Relaxed structures from a DFT study of gaseous GaCl; name: gallium monochloride

They can include metastable forms and fragments. An ion may have rearranged or come apart. Learned potentials proposed many of the starting structures.

The neutral form of GaCl (1 Cl and 1 Ga atoms, singlet), relaxed in ωB97X-D3(BJ):
2
pbc="F F F"
Ga 0.494 -0.559 -0.813
Cl -0.494 0.559 0.813

The cation of GaCl (1 Cl and 1 Ga atoms, charge +1, doublet), relaxed in ωB97X-D3(BJ):
2
pbc="F F F"
Ga 0.488 -0.516 -0.76
Cl -0.488 0.516 0.76

The anion of GaCl (1 Cl and 1 Ga atoms, charge -1, doublet), relaxed in ωB97X-D3(BJ):
2
pbc="F F F"
Ga 0.522 -0.588 -0.888
Cl -0.522 0.588 0.888
